Relaxed structures from a DFT study of interstitial H near the interface of monoclinic HfO2(001) on amorphous SiO2

They can include metastable forms and reference structures, such as a clean host or a free molecule. Learned potentials proposed many of the starting structures, and made any amorphous part.

A periodic cell (HHf50O178Si39, net moment 1 μB), relaxed in HSE06:
268
Lattice="11.4649 0 0 0.1224 11.5557 0 0 0 26.6217" pbc="T T T"
O 0.547 4.1 0.05
O 10.498 1.856 0.106
O 2.882 8.659 0.101
O 7.95 8.852 0.104
O 3.457 11.337 0.095
O 1.177 6.758 0.213
O 6.155 4.161 0.299
O 2.784 2.313 0.513
O 9.663 5.313 0.541
O 0.595 9.334 0.518
O 7.462 0.284 0.605
Hf 5.699 11.421 0.654
O 5.449 7.032 0.782
Hf 3.537 6.799 0.972
Hf 10.004 9.04 0.976
Hf 0.786 2.256 1.223
Hf 7.754 4.517 1.236
Hf 9.124 0.818 1.403
Hf 4.726 3.208 1.381
Hf 0.136 5.609 1.587
Hf 2.41 10.121 1.558
Hf 6.821 8.021 1.674
O 1.202 0.343 1.786
O 8.315 2.718 1.808
O 3.616 4.912 1.761
O 5.85 9.761 1.88
O 10.638 7.381 2.01
O 5.472 1.473 2.353
O 10.129 10.721 2.398
O 0.911 3.802 2.542
O 7.749 6.195 2.455
O 3.288 8.387 2.575
O 10.825 1.772 2.741
O 8.619 8.698 2.716
O 6.307 4.049 2.816
O 1.695 6.301 2.811
O 3.851 10.986 2.796
O 3.545 2.874 3.228
O 10.338 5.148 3.237
O 8.143 0.589 3.273
O 1.244 9.763 3.269
O 5.904 7.62 3.497
Hf 0.217 0.027 3.656
Hf 7.145 2.322 3.678
Hf 2.627 4.643 3.692
Hf 9.5 7 3.708
Hf 4.841 9.38 3.749
Hf 3.971 1.079 4.03
Hf 1.771 7.961 4.132
Hf 8.667 10.333 4.095
Hf 10.861 3.38 4.156
Hf 6.321 5.719 4.167
O 1.937 0.806 4.423
O 8.856 3.064 4.506
O 4.324 5.434 4.462
O 6.656 10.075 4.452
O 11.229 7.591 4.571
O 5.862 1.351 5.029
O 10.545 10.586 5.05
O 1.307 3.667 5.096
O 8.219 5.966 5.112
O 3.642 8.286 5.156
O 11.157 1.498 5.346
O 6.604 3.81 5.374
O 2.066 6.108 5.401
O 8.957 8.425 5.365
O 4.383 10.752 5.358
O 3.597 2.068 5.901
O 1.366 9.016 5.918
O 8.282 11.344 5.913
O 10.497 4.415 5.952
O 5.958 6.62 6.045
Hf 1.599 1.767 6.287
Hf 8.481 4.083 6.337
Hf 10.853 8.663 6.341
Hf 6.286 11.008 6.291
Hf 3.93 6.395 6.361
Hf 9.9 0.454 6.719
Hf 5.316 2.786 6.71
Hf 3.107 9.693 6.747
Hf 0.772 5.096 6.776
Hf 7.698 7.392 6.779
O 8.978 2.275 7.141
O 4.335 4.551 7.101
O 6.715 9.173 7.088
O 2.159 11.493 7.08
O 11.322 6.893 7.232
O 6.202 1.086 7.656
O 1.645 3.386 7.697
O 10.879 10.316 7.654
O 8.572 5.692 7.76
O 3.997 7.998 7.751
O 0.103 1.31 7.966
O 7.019 3.658 7.972
O 2.444 5.958 8.016
O 9.357 8.231 8.022
O 4.785 10.56 7.951
O 8.807 0.113 8.51
O 4.278 2.467 8.546
O 1.999 9.336 8.507
O 11.154 4.732 8.61
O 6.678 7.099 8.651
Hf 7.889 1.907 8.906
Hf 3.313 4.245 8.947
Hf 5.676 8.864 8.928
Hf 1.097 11.151 8.904
Hf 10.24 6.546 9.053
Hf 4.697 0.637 9.308
Hf 0.139 2.91 9.367
Hf 7.12 5.258 9.396
Hf 2.48 7.588 9.427
Hf 9.381 9.872 9.358
O 2.71 0.248 9.747
O 5.1 5.009 9.745
O 7.391 9.576 9.733
O 9.612 2.446 9.884
O 0.538 7.112 9.922
O 11.258 10.164 10.214
O 6.566 0.92 10.26
O 1.996 3.218 10.277
O 8.978 5.411 10.392
O 4.41 7.832 10.351
O 7.311 3.375 10.521
O 0.476 1.031 10.59
O 2.843 5.639 10.595
O 5.154 10.287 10.559
O 9.722 7.944 10.701
O 4.295 1.665 11.086
O 2.092 8.864 11.116
O 8.97 10.997 11.127
O 11.21 3.88 11.231
O 6.737 6.239 11.425
Hf 4.747 6.017 11.517
Hf 2.342 1.234 11.602
Hf 9.174 3.654 11.573
Hf 7.068 10.476 11.618
Hf 0.121 8.273 11.708
Hf 6.068 2.294 11.815
Hf 1.489 4.622 11.941
Hf 3.847 9.468 11.901
Hf 10.755 11.552 11.855
O 5.052 4.109 12.341
Hf 8.45 7.058 12.355
O 7.689 8.824 12.369
O 1.473 6.832 12.526
O 3.162 11.187 12.457
O 11.009 9.849 12.734
O 9.605 1.568 12.848
O 2.55 3.017 12.8
O 7.085 0.673 12.868
O 7.639 3.058 13.024
O 3.978 7.634 12.954
O 9.332 4.96 13.081
O 10.508 7.063 13.138
O 0.772 0.573 13.156
O 3.265 5.315 13.241
O 5.505 10.089 13.194
Si 3.933 3.626 13.497
Si 8.184 1.653 13.63
O 4.865 2.172 13.589
O 0.461 4.768 13.617
Si 2.701 6.821 13.563
Si 10.586 5.578 13.919
H 4.516 1.317 13.963
O 1.655 9.595 14.216
O 8.09 6.967 14.338
Si 0.999 11.125 14.418
Si 5.142 10.935 14.523
O 3.921 3.873 15.076
O 2.269 7.222 15.063
O 8.112 1.576 15.248
O 11.012 10.959 15.163
O 6.339 11.479 15.447
O 1.927 0.163 15.527
O 10.418 5.392 15.521
Si 1.494 8.579 15.5
O 8.917 9.19 15.529
O 4.179 10.094 15.513
Si 8.229 7.709 15.741
O 11.381 8.431 15.748
Si 10.376 9.7 15.978
Si 6.836 1.198 16.216
O 5.858 2.486 16.353
O 6.772 7.864 16.401
Si 2.967 10.697 16.408
Si 4.539 3.431 16.483
O 2.122 9.354 16.784
O 9.059 6.949 16.942
Si 10.257 5.874 17.052
O 3.368 2.624 17.239
O 4.859 4.853 17.165
O 10.32 10.141 17.515
O 0.165 6.559 17.578
O 4.585 7.53 17.624
O 7.186 0.676 17.706
O 3.492 11.537 17.667
Si 6.05 8.233 17.778
O 6.198 9.827 17.931
O 2.6 5.878 18.145
Si 4.191 6.013 18.07
O 9.982 4.703 18.182
Si 3.004 1.451 18.268
O 1.435 1.487 18.613
Si 6.995 10.988 18.726
Si 1.194 6.31 18.791
Si 10.045 10.454 19.061
O 6.647 7.636 19.175
O 8.44 10.526 19.313
O 10.646 0.284 19.444
O 3.95 1.66 19.548
O 4.84 5.745 19.516
Si 10.671 4.329 19.635
O 0.611 5.127 19.718
O 1.354 7.644 19.671
Si 0.316 1.373 19.781
O 10.989 2.769 19.847
O 5.973 11.371 19.914
O 10.737 9.288 19.951
Si 6.133 6.459 20.148
O 7.356 5.44 20.346
O 1.796 10.083 20.443
Si 0.731 8.854 20.513
Si 4.778 0.788 20.623
O 9.762 4.767 20.902
O 1.117 0.964 21.152
O 5.723 1.789 21.446
O 3.631 0.01 21.498
Si 2.158 11.224 21.549
Si 8.312 4.962 21.555
O 5.582 6.906 21.614
O 5.23 4.263 22.025
O 7.723 3.544 22.131
O 0.566 8.444 22.074
Si 6.202 3.012 22.352
Si 5.066 5.756 22.635
O 8.305 6.119 22.716
O 1.704 10.609 22.998
O 3.563 5.894 23.142
Si 0.75 9.332 23.41
O 6.024 2.444 23.866
O 6.016 5.835 23.939
O 10.779 9.817 23.945
Si 7.421 6.59 24.01
O 7.169 8.163 24.244
O 10.144 0.709 24.331
O 1.712 4.697 24.346
O 11.251 2.993 24.419
O 8.29 10.424 24.489
O 3.509 1.436 24.585
Si 3.218 5.192 24.569
O 1.347 8.431 24.607
O 10.72 5.509 24.765
Si 9.817 10.775 24.796
Si 4.789 2.431 24.883
O 4.134 3.894 24.911
Si 0.344 4.368 25.064
Si 11.099 1.623 25.211
O 8.167 6.03 25.339
Si 7.295 9.414 25.283
O 1.128 1.082 25.689
O 3.442 6.207 25.744
O 5.96 10.195 25.702
Si 9.709 6.225 25.793
Si 2.763 1.105 25.986
O 10.158 7.734 26.016
Si 1.384 8.238 26.202
O 5.203 1.838 26.353
O 9.979 10.776 26.413

A periodic cell (HHf50O178Si39, charge -1), relaxed in HSE06:
268
Lattice="11.4649 0 0 0.1224 11.5557 0 0 0 26.6217" pbc="T T T"
O 10.502 1.864 0.111
O 0.547 4.107 0.054
O 2.882 8.665 0.107
O 7.95 8.854 0.103
O 3.46 11.343 0.091
O 1.171 6.766 0.204
O 6.17 4.167 0.298
O 2.786 2.318 0.515
O 9.663 5.324 0.532
O 0.596 9.343 0.522
O 7.466 0.288 0.61
Hf 5.701 11.429 0.669
O 5.443 7.037 0.795
Hf 3.53 6.805 0.989
Hf 10.005 9.047 0.982
Hf 0.79 2.261 1.23
Hf 7.764 4.52 1.242
Hf 9.128 0.822 1.412
Hf 4.739 3.216 1.387
Hf 0.14 5.616 1.591
Hf 2.416 10.13 1.565
Hf 6.825 8.022 1.68
O 1.205 0.348 1.783
O 8.325 2.721 1.807
O 3.621 4.911 1.754
O 5.859 9.764 1.879
O 10.64 7.385 2.003
O 5.481 1.475 2.349
O 10.136 10.724 2.4
O 0.92 3.808 2.544
O 7.756 6.199 2.454
O 3.297 8.396 2.576
O 10.831 1.777 2.742
O 8.625 8.703 2.715
O 6.315 4.052 2.814
O 1.712 6.311 2.794
O 3.865 10.996 2.787
O 3.566 2.886 3.236
O 10.347 5.154 3.234
O 8.153 0.595 3.278
O 1.257 9.774 3.275
O 5.918 7.63 3.503
Hf 0.224 0.037 3.666
Hf 7.155 2.329 3.687
Hf 2.635 4.65 3.696
Hf 9.506 7.008 3.715
Hf 4.852 9.389 3.753
Hf 3.979 1.085 4.038
Hf 1.78 7.966 4.138
Hf 8.678 10.337 4.106
Hf 10.87 3.385 4.166
Hf 6.332 5.724 4.175
O 1.945 0.826 4.409
O 4.334 5.449 4.448
O 6.666 10.085 4.447
O 8.866 3.07 4.503
O 11.238 7.601 4.559
O 5.875 1.359 5.028
O 1.321 3.673 5.096
O 8.233 5.973 5.109
O 10.558 10.593 5.05
O 3.655 8.294 5.152
O 11.166 1.506 5.346
O 4.392 10.762 5.348
O 6.616 3.818 5.369
O 2.075 6.113 5.387
O 8.968 8.432 5.36
O 3.609 2.057 5.91
O 1.377 9.002 5.921
O 8.294 11.344 5.919
O 10.507 4.415 5.951
O 5.969 6.618 6.046
Hf 1.606 1.77 6.297
Hf 8.49 4.084 6.348
Hf 10.862 8.666 6.349
Hf 6.294 11.014 6.297
Hf 3.937 6.401 6.362
Hf 9.908 0.462 6.738
Hf 5.331 2.794 6.719
Hf 0.784 5.097 6.785
Hf 7.711 7.395 6.789
Hf 3.119 9.698 6.751
O 2.143 11.482 7.042
O 8.982 2.278 7.14
O 4.337 4.552 7.079
O 6.728 9.176 7.077
O 11.323 6.889 7.216
O 6.219 1.087 7.654
O 1.661 3.384 7.699
O 4.011 7.997 7.743
O 10.889 10.316 7.654
O 8.582 5.689 7.757
O 4.798 10.563 7.933
O 0.115 1.318 7.968
O 7.024 3.662 7.966
O 2.45 5.956 7.998
O 9.37 8.234 8.019
O 8.832 0.125 8.526
O 2.023 9.351 8.505
O 4.32 2.494 8.552
O 11.168 4.734 8.604
O 6.707 7.112 8.649
Hf 7.894 1.918 8.931
Hf 5.698 8.873 8.93
Hf 1.112 11.16 8.906
Hf 3.332 4.256 8.95
Hf 10.243 6.548 9.055
Hf 4.721 0.645 9.308
Hf 0.163 2.92 9.386
Hf 7.123 5.257 9.414
Hf 2.49 7.589 9.427
Hf 9.399 9.877 9.38
O 2.716 0.322 9.663
O 5.101 5.051 9.714
O 7.408 9.591 9.727
O 9.636 2.455 9.876
O 0.535 7.122 9.896
O 11.29 10.167 10.217
O 6.596 0.908 10.267
O 2.029 3.23 10.282
O 4.43 7.845 10.339
O 8.998 5.426 10.39
O 7.337 3.387 10.513
O 5.172 10.295 10.534
O 0.493 1.038 10.605
O 2.843 5.659 10.584
O 9.721 7.958 10.703
O 4.312 1.628 11.076
O 2.109 8.801 11.096
O 11.245 3.882 11.238
O 9.005 10.967 11.15
O 6.745 6.236 11.415
Hf 4.737 6.021 11.531
Hf 2.368 1.247 11.592
Hf 9.197 3.655 11.568
Hf 7.069 10.503 11.632
Hf 0.141 8.261 11.703
Hf 6.07 2.28 11.881
Hf 3.88 9.447 11.875
Hf 10.796 11.543 11.883
Hf 1.549 4.607 11.983
O 5.05 4.128 12.257
Hf 8.442 7.067 12.344
O 2.997 11.09 12.28
O 7.617 8.815 12.37
O 1.471 6.833 12.544
O 11.049 9.83 12.739
O 2.612 2.995 12.813
O 7.178 0.644 12.864
O 9.665 1.568 12.854
O 7.707 3.049 13.008
O 3.993 7.649 12.96
O 9.337 4.978 13.065
O 10.504 7.074 13.139
O 0.772 0.585 13.229
O 3.288 5.338 13.21
O 5.402 10.229 13.187
Si 4.069 3.489 13.484
Si 8.237 1.643 13.626
O 5.017 2.167 13.565
O 0.463 4.763 13.622
Si 2.717 6.821 13.563
Si 10.591 5.585 13.906
H 3.867 0.498 14.295
O 8.065 6.955 14.326
O 1.662 9.608 14.266
Si 4.972 11.03 14.544
Si 0.983 11.126 14.478
O 3.977 3.896 15.035
O 2.276 7.214 15.066
O 8.132 1.567 15.241
O 10.967 10.936 15.168
O 6.095 0.044 15.387
O 10.411 5.393 15.51
Si 1.492 8.559 15.517
O 8.894 9.162 15.531
O 4.19 10.054 15.607
O 1.855 0.113 15.658
Si 8.195 7.687 15.731
O 11.371 8.405 15.736
Si 10.356 9.664 15.973
Si 6.813 1.236 16.17
O 5.928 2.576 16.392
Si 4.557 3.437 16.449
O 6.738 7.841 16.392
Si 2.953 10.638 16.474
O 2.102 9.289 16.836
O 9.016 6.919 16.935
Si 10.227 5.863 17.038
O 3.396 2.57 17.167
O 4.805 4.856 17.175
O 10.306 10.076 17.521
O 7.178 0.665 17.648
O 0.118 6.563 17.59
O 4.552 7.537 17.63
O 3.452 11.492 17.745
Si 6.021 8.234 17.763
O 6.194 9.822 17.919
O 2.56 5.892 18.149
Si 4.151 6.02 18.069
Si 2.999 1.451 18.241
O 9.961 4.682 18.165
O 1.431 1.55 18.594
Si 6.985 11.004 18.685
Si 1.154 6.312 18.794
Si 10.03 10.453 19.047
O 6.619 7.636 19.165
O 8.427 10.553 19.299
O 10.657 0.283 19.387
O 3.937 1.701 19.529
O 4.796 5.759 19.523
Si 10.643 4.319 19.62
Si 0.309 1.382 19.748
O 0.582 5.115 19.713
O 1.304 7.636 19.687
O 10.953 2.76 19.849
O 5.964 11.405 19.873
O 10.706 9.31 19.984
Si 6.1 6.465 20.138
O 7.32 5.439 20.337
O 1.782 10.073 20.435
Si 0.702 8.858 20.521
Si 4.765 0.811 20.587
O 9.732 4.772 20.882
O 1.102 0.96 21.121
O 5.703 1.798 21.437
O 3.62 0.019 21.459
Si 8.286 4.97 21.538
Si 2.15 11.228 21.523
O 5.567 6.915 21.612
O 5.211 4.271 22.032
O 7.704 3.553 22.124
O 0.556 8.452 22.086
Si 6.184 3.018 22.346
Si 5.057 5.767 22.637
O 8.291 6.133 22.695
O 1.705 10.624 22.983
O 3.559 5.909 23.154
Si 0.753 9.35 23.411
O 6.017 2.446 23.86
O 6.015 5.848 23.936
O 10.785 9.838 23.949
Si 7.42 6.604 23.998
O 7.166 8.176 24.24
O 10.137 0.724 24.338
O 11.249 3.003 24.424
O 1.719 4.695 24.354
O 8.292 10.431 24.491
O 3.507 1.449 24.588
Si 3.221 5.202 24.581
O 1.355 8.455 24.61
O 10.731 5.522 24.763
Si 9.816 10.787 24.803
Si 4.79 2.439 24.886
O 4.144 3.906 24.915
Si 0.347 4.377 25.069
Si 11.099 1.632 25.217
O 8.177 6.043 25.318
Si 7.293 9.423 25.287
O 1.129 1.087 25.684
O 5.962 10.206 25.706
O 3.441 6.216 25.755
Si 9.714 6.239 25.787
Si 2.764 1.112 25.989
O 10.159 7.748 26.009
Si 1.385 8.249 26.205
O 5.208 1.847 26.353
O 9.98 10.785 26.417
